Relaxed structures: P63/mmc GaS(0001) on P-1 In4Sn3O12(100)

7 cells of GaS(0001) on 1 of In4Sn3O12(100), with [1-100] along [010]; the film is strained by +4.4% and −4.7% in the plane and +0.3% along its normal. The learned potential PET-MAD placed the film on the substrate, for up to three pairs of terminations. DFT then relaxed up to 6 Å on each side of the interface, with the rest of the substrate held and the rest of the film rigid, and the same atoms of each slab alone.

The interface (42 Ga, 32 In, 96 O, 42 S and 24 Sn atoms), relaxed in r2SCAN+rVV10:
236
Lattice="6.2656 0 0 -2.0471 12.3231 0 0 0 60.48" pbc="T T F"
O 0.95 8.274 7.475
O 2.179 2.003 7.563
O 4.714 3.438 7.64
O 3.667 9.642 7.567
In 0.421 2.892 7.876
Sn -0.736 9.045 7.969
O -0.462 11.16 8.121
O 0.594 5.059 8.171
In 4.784 5.359 8.502
In 3.726 11.538 8.485
O 4.369 7.373 8.728
O 5.338 1.2 8.864
Sn 3.494 2.382 8.999
In 2.377 8.504 8.985
O 3.144 4.427 9.51
O 2.174 10.652 9.601
O -0.282 9.268 9.944
O 0.87 2.993 9.986
Sn 0.283 11.239 10.043
Sn 1.271 5.021 10.088
O 2.751 0.882 10.256
O 1.622 7.01 10.367
O -0.712 5.517 10.602
O -1.672 11.815 10.563
Sn -0.089 1.503 10.924
In -1.08 7.62 10.932
O 4.462 2.654 10.981
O 3.342 8.738 11.103
In 3.116 10.683 11.843
In 4.155 4.54 11.929
O 2.018 4.926 11.974
O 0.929 11.012 11.986
In 3.163 1.238 12.37
Sn 2.181 7.419 12.382
O 5.121 0.469 12.457
O 1.104 1.909 12.522
O 0.196 8.101 12.541
O 4.074 6.649 12.579
O 2.262 9.258 13.539
O -1.617 10.739 13.468
O 3.394 3.127 13.561
O -0.628 4.589 13.591
Sn 0.256 9.95 13.635
In 1.324 3.816 13.652
O 2.503 0.221 14.107
In 0.347 0.496 14.13
O 1.537 6.44 14.107
In -0.67 6.657 14.229
O -0.948 8.615 14.884
O -0.005 2.4 14.996
Sn 4.527 3.603 15.169
In 3.452 9.773 15.189
O 4.108 5.628 15.461
O 3.185 11.924 15.518
O 0.844 10.403 15.604
O 1.842 4.174 15.74
Sn 3.285 0.08 15.979
Sn 2.216 6.195 16.044
O 3.658 2.101 16.283
O 2.609 8.195 16.419
O 0.269 6.674 16.505
O 1.392 0.647 16.562
In 0.001 8.825 16.833
Sn 0.973 2.671 16.854
O 5.505 3.875 17.026
O 4.402 9.983 17.139
In 4.124 11.941 17.794
In 5.154 5.779 17.893
O 2.998 6.054 17.916
O 1.916 12.158 17.916
O -0.137 1.685 18.432
In 4.176 2.459 18.371
Sn 3.197 8.648 18.387
O 2.106 3.148 18.462
O 1.191 9.34 18.484
O -1.195 7.859 18.555
O -0.621 11.949 19.444
O 4.391 4.337 19.536
O 3.259 10.468 19.514
In 2.321 5.026 19.627
O 0.369 5.799 19.566
Sn 1.253 11.16 19.611
O 3.499 1.431 20.082
In 1.343 1.706 20.105
O 2.534 7.65 20.082
In 0.326 7.867 20.204
O 0.048 9.825 20.859
O 0.992 3.609 20.972
Sn -0.741 4.813 21.145
In -1.817 10.983 21.165
O 5.105 6.837 21.436
O -0.037 0.81 21.493
O 1.841 11.613 21.579
O 2.839 5.383 21.715
Sn 4.282 1.29 21.954
Sn 3.212 7.404 22.019
O 4.655 3.311 22.258
O 3.606 9.404 22.394
O 2.389 1.857 22.537
O 1.265 7.884 22.481
Sn 1.97 3.881 22.829
In 0.998 10.035 22.809
O 0.237 5.085 23.002
O -0.867 11.192 23.114
In 0.902 0.827 23.769
O 4.96 1.044 23.891
In -0.115 6.988 23.869
O 3.995 7.264 23.892
In 5.173 3.668 24.346
O 0.859 2.895 24.408
O 3.103 4.358 24.437
Sn 4.194 9.857 24.363
O -0.198 9.069 24.53
O 2.188 10.55 24.459
O 2.443 0.83 25.398
O -0.876 5.566 25.48
O 1.371 7.012 25.544
O 4.258 11.701 25.46
Sn 4.324 0.06 25.606
In 3.329 6.242 25.616
O 4.487 2.566 26.027
O 3.534 8.803 26.004
In 2.347 2.934 26.067
In 1.34 9.113 26.151
O 1.107 11.062 26.89
O 2.017 4.82 27.008
Sn 0.305 5.976 27.076
In -0.729 12.187 27.066
O 0.95 1.964 27.407
O -0.155 7.99 27.432
O 4.873 0.475 27.614
O 3.749 6.596 27.72
Sn 5.227 2.456 27.913
Sn 4.168 8.565 27.949
O -0.636 4.48 28.023
O -1.546 10.547 28.062
O 2.268 9.115 28.353
O 3.354 3.045 28.494
In 2.089 11.269 28.949
Sn 2.978 5.093 28.957
O 1.139 6.274 29.112
O 2.127 0.105 29.281
In 1.713 2.115 29.515
In 0.72 8.244 29.496
O -0.372 2.413 29.832
O -1.357 8.655 29.872
Sn -1.051 10.758 30.034
In -0.225 4.579 30.136
O 1.77 4.057 30.324
O 4.276 5.513 30.394
O 0.822 10.143 30.365
O 3.485 11.46 30.501
S 4.785 0.483 32.851
S 1.825 2.195 32.888
S 5.152 3.964 32.938
S 2.139 5.759 32.88
S -0.802 7.501 32.869
S 2.454 9.237 32.864
S -0.561 11.029 32.944
Ga 4.22 5.815 33.919
Ga 1.581 11.077 33.917
Ga 0.557 0.538 33.968
Ga 3.895 2.239 33.981
Ga 0.972 4.047 33.97
Ga 1.248 7.561 33.989
Ga 4.498 9.275 33.961
Ga 0.608 0.518 36.402
Ga 3.9 2.282 36.409
Ga 0.932 4.037 36.401
Ga 4.212 5.798 36.374
Ga 1.234 7.56 36.408
Ga 4.523 9.313 36.398
Ga 1.545 11.073 36.374
S 4.806 0.459 37.468
S 1.828 2.219 37.468
S 5.116 3.979 37.468
S 2.139 5.74 37.468
S -0.839 7.5 37.468
S 2.449 9.261 37.468
S -0.529 11.021 37.468
S 0.611 0.538 40.639
S 3.899 2.299 40.639
S 0.921 4.059 40.639
S 4.209 5.82 40.639
S 1.232 7.58 40.639
S 4.519 9.341 40.639
S 1.542 11.101 40.639
Ga 4.802 0.483 41.714
Ga 1.825 2.244 41.714
Ga 5.112 4.004 41.714
Ga 2.135 5.765 41.714
Ga -0.843 7.525 41.714
Ga 2.445 9.286 41.714
Ga -0.533 11.046 41.714
Ga 4.801 0.489 44.151
Ga 1.823 2.249 44.151
Ga 5.111 4.01 44.151
Ga 2.133 5.77 44.151
Ga -0.844 7.531 44.151
Ga 2.443 9.291 44.151
Ga -0.534 11.052 44.151
S 0.61 0.545 45.226
S 3.898 2.305 45.226
S 0.92 4.066 45.226
S 4.208 5.826 45.226
S 1.23 7.586 45.226
S 4.518 9.347 45.226
S 1.541 11.107 45.226
S 4.807 0.467 48.397
S 1.83 2.228 48.397
S 5.118 3.988 48.397
S 2.14 5.748 48.397
S -0.838 7.509 48.397
S 2.45 9.269 48.397
S -0.528 11.03 48.397
Ga 0.618 0.524 49.468
Ga 3.905 2.284 49.468
Ga 0.928 4.045 49.468
Ga 4.216 5.805 49.468
Ga 1.238 7.566 49.468
Ga 4.526 9.326 49.468
Ga 1.548 11.087 49.468
Ga 0.618 0.522 51.912
Ga 3.905 2.282 51.912
Ga 0.928 4.043 51.912
Ga 4.216 5.803 51.912
Ga 1.238 7.564 51.912
Ga 4.526 9.324 51.912
Ga 1.548 11.084 51.912
S 4.811 0.468 52.99
S 1.833 2.228 52.99
S 5.121 3.989 52.99
S 2.143 5.749 52.99
S -0.835 7.51 52.99
S 2.453 9.27 52.99
S -0.524 11.03 52.99

The strained slab of P63/mmc GaS(0001) alone (42 Ga and 42 S atoms), relaxed in r2SCAN+rVV10:
84
Lattice="6.2656 0 0 -2.0471 12.3231 0 0 0 33.6" pbc="T T F"
S 4.798 0.445 6.742
S 1.82 2.206 6.742
S 5.108 3.966 6.742
S 2.13 5.727 6.742
S -0.847 7.487 6.742
S 2.441 9.248 6.742
S -0.537 11.008 6.742
Ga 0.605 0.5 7.821
Ga 3.893 2.26 7.821
Ga 0.915 4.021 7.821
Ga 4.203 5.781 7.821
Ga 1.225 7.542 7.821
Ga 4.513 9.302 7.821
Ga 1.536 11.062 7.821
Ga 0.607 0.504 10.264
Ga 3.895 2.265 10.264
Ga 0.917 4.025 10.264
Ga 4.205 5.786 10.264
Ga 1.227 7.546 10.264
Ga 4.515 9.307 10.264
Ga 1.537 11.067 10.264
S 4.797 0.448 11.336
S 1.819 2.209 11.336
S 5.107 3.969 11.336
S 2.13 5.73 11.336
S -0.848 7.49 11.336
S 2.44 9.251 11.336
S -0.538 11.011 11.336
S 0.602 0.528 14.507
S 3.89 2.289 14.507
S 0.912 4.049 14.507
S 4.2 5.809 14.507
S 1.223 7.57 14.507
S 4.511 9.33 14.507
S 1.533 11.091 14.507
Ga 4.793 0.473 15.582
Ga 1.816 2.233 15.582
Ga 5.104 3.994 15.582
Ga 2.126 5.754 15.582
Ga -0.852 7.515 15.582
Ga 2.436 9.275 15.582
Ga -0.542 11.036 15.582
Ga 4.792 0.479 18.019
Ga 1.814 2.239 18.019
Ga 5.102 4 18.019
Ga 2.124 5.76 18.019
Ga -0.853 7.52 18.019
Ga 2.435 9.281 18.019
Ga -0.543 11.041 18.019
S 0.601 0.534 19.094
S 3.889 2.295 19.094
S 0.911 4.055 19.094
S 4.199 5.816 19.094
S 1.221 7.576 19.094
S 4.509 9.336 19.094
S 1.532 11.097 19.094
S 4.798 0.457 22.265
S 1.821 2.217 22.265
S 5.109 3.978 22.265
S 2.131 5.738 22.265
S -0.847 7.499 22.265
S 2.441 9.259 22.265
S -0.536 11.019 22.265
Ga 0.609 0.514 23.337
Ga 3.897 2.274 23.337
Ga 0.919 4.035 23.337
Ga 4.207 5.795 23.337
Ga 1.229 7.556 23.337
Ga 4.517 9.316 23.337
Ga 1.539 11.076 23.337
Ga 0.609 0.511 25.78
Ga 3.897 2.272 25.78
Ga 0.919 4.032 25.78
Ga 4.207 5.793 25.78
Ga 1.229 7.553 25.78
Ga 4.517 9.314 25.78
Ga 1.539 11.074 25.78
S 4.802 0.457 26.858
S 1.824 2.218 26.858
S 5.112 3.978 26.858
S 2.134 5.739 26.858
S -0.844 7.499 26.858
S 2.444 9.26 26.858
S -0.533 11.02 26.858
